Relaxed surfaces of MnNi4Zn3 (R-3m)

Miller indices refer to the conventional cell with roughly a = 4.1 Å, c = 20.1 Å. A slab's termination, or an adsorbate's site, needn't be the most stable one. Unless it was free, the lattice is the bulk crystal's, which may come from another functional.

A (01-18) slab with S added as an adsorbate (8 Mn, 32 Ni, 1 S and 24 Zn atoms, net moment 36.6 μB), relaxed in RPBE with the first 32 atoms held:
65
Lattice="8.2799 0 0 0 11.7087 0 0 0 20.5353" pbc="T T F"
Zn 0 2.872 5.739
Zn 4.14 2.872 5.739
Zn 0 8.822 5.711
Zn 4.14 8.822 5.711
Zn 0 11.634 5.693
Zn 4.14 11.634 5.693
Mn 0 5.916 5.772
Mn 4.14 5.916 5.772
Ni 2.07 4.33 6.031
Ni 6.21 4.33 6.031
Ni 2.07 1.368 6.084
Ni 6.21 1.368 6.084
Ni 2.07 7.434 6.12
Ni 6.21 7.434 6.12
Ni 2.07 10.251 6.163
Ni 6.21 10.251 6.163
Ni 0 1.394 7.825
Ni 4.14 1.394 7.825
Ni 0 4.379 7.794
Ni 4.14 4.379 7.794
Ni 0 7.356 7.861
Ni 4.14 7.356 7.861
Ni 0 10.263 7.917
Ni 4.14 10.263 7.917
Mn 2.07 2.888 8.011
Mn 6.21 2.888 8.011
Zn 2.07 5.84 8.014
Zn 6.21 5.84 8.014
Zn 2.07 0.008 8.187
Zn 6.21 0.008 8.187
Zn 2.07 8.803 8.174
Zn 6.21 8.803 8.174
Zn 0 2.91 9.833
Zn 4.14 2.906 9.834
Zn 0 5.833 9.864
Zn 4.14 5.832 9.871
Mn 0 0.041 10.01
Mn 4.14 0.02 10.035
Zn 0 8.779 10.039
Zn 4.14 8.792 10.02
Ni 2.069 4.359 10.111
Ni 6.211 4.359 10.111
Ni 2.07 1.527 10.2
Ni 6.21 1.527 10.2
Ni 2.064 7.286 10.19
Ni 6.216 7.286 10.19
Ni 2.054 10.237 10.25
Ni 6.226 10.237 10.25
Ni 0 1.558 11.933
Ni 4.14 1.571 11.944
Ni 4.14 4.335 11.861
Ni 0 4.356 11.852
Ni 4.14 7.232 11.92
Ni 0 7.106 11.99
Ni 4.14 10.267 12.013
Ni 0 10.357 12.042
Zn 2.097 0.066 12.272
Zn 6.183 0.066 12.272
Zn 2.063 2.983 12.342
Zn 6.217 2.983 12.342
Zn 2.114 5.772 12.291
Zn 6.166 5.772 12.291
Mn 2.074 8.719 12.327
Mn 6.205 8.719 12.327
S 0 8.697 13.559

A (01-18) slab (8 Mn, 32 Ni and 24 Zn atoms, net moment 37.1 μB), relaxed in RPBE with the first 32 atoms held:
64
Lattice="8.2799 0 0 0 11.7087 0 0 0 20.5353" pbc="T T F"
Zn 0 2.872 5.739
Zn 4.14 2.872 5.739
Zn 0 8.822 5.711
Zn 4.14 8.822 5.711
Zn 0 11.634 5.693
Zn 4.14 11.634 5.693
Mn 0 5.916 5.772
Mn 4.14 5.916 5.772
Ni 2.07 4.33 6.031
Ni 6.21 4.33 6.031
Ni 2.07 1.368 6.084
Ni 6.21 1.368 6.084
Ni 2.07 7.434 6.12
Ni 6.21 7.434 6.12
Ni 2.07 10.251 6.163
Ni 6.21 10.251 6.163
Ni 0 1.394 7.825
Ni 4.14 1.394 7.825
Ni 0 4.379 7.794
Ni 4.14 4.379 7.794
Ni 0 7.356 7.861
Ni 4.14 7.356 7.861
Ni 0 10.263 7.917
Ni 4.14 10.263 7.917
Mn 2.07 2.888 8.011
Mn 6.21 2.888 8.011
Zn 2.07 5.84 8.014
Zn 6.21 5.84 8.014
Zn 2.07 0.008 8.187
Zn 6.21 0.008 8.187
Zn 2.07 8.803 8.174
Zn 6.21 8.803 8.174
Zn 4.14 2.912 9.846
Zn 0 2.912 9.853
Zn 0 5.825 9.858
Zn 4.14 5.827 9.865
Mn 0 0.032 10.02
Mn 4.14 0.03 10.029
Zn 0 8.79 10.025
Zn 4.14 8.789 10.017
Ni 2.07 4.365 10.119
Ni 6.21 4.365 10.119
Ni 2.071 1.524 10.209
Ni 6.209 1.524 10.209
Ni 2.069 7.275 10.177
Ni 6.211 7.275 10.177
Ni 2.069 10.249 10.243
Ni 6.211 10.249 10.243
Ni 0 4.385 11.874
Ni 4.14 4.37 11.873
Ni 0 7.182 11.914
Ni 4.14 7.207 11.917
Ni 0 1.54 11.952
Ni 4.14 1.559 11.95
Ni 0 10.313 12.006
Ni 4.14 10.286 12.005
Zn 2.079 0.047 12.297
Zn 6.201 0.047 12.297
Zn 2.064 2.994 12.342
Zn 6.216 2.994 12.342
Zn 2.077 5.807 12.326
Zn 6.202 5.807 12.326
Mn 2.059 8.715 12.264
Mn 6.221 8.715 12.264
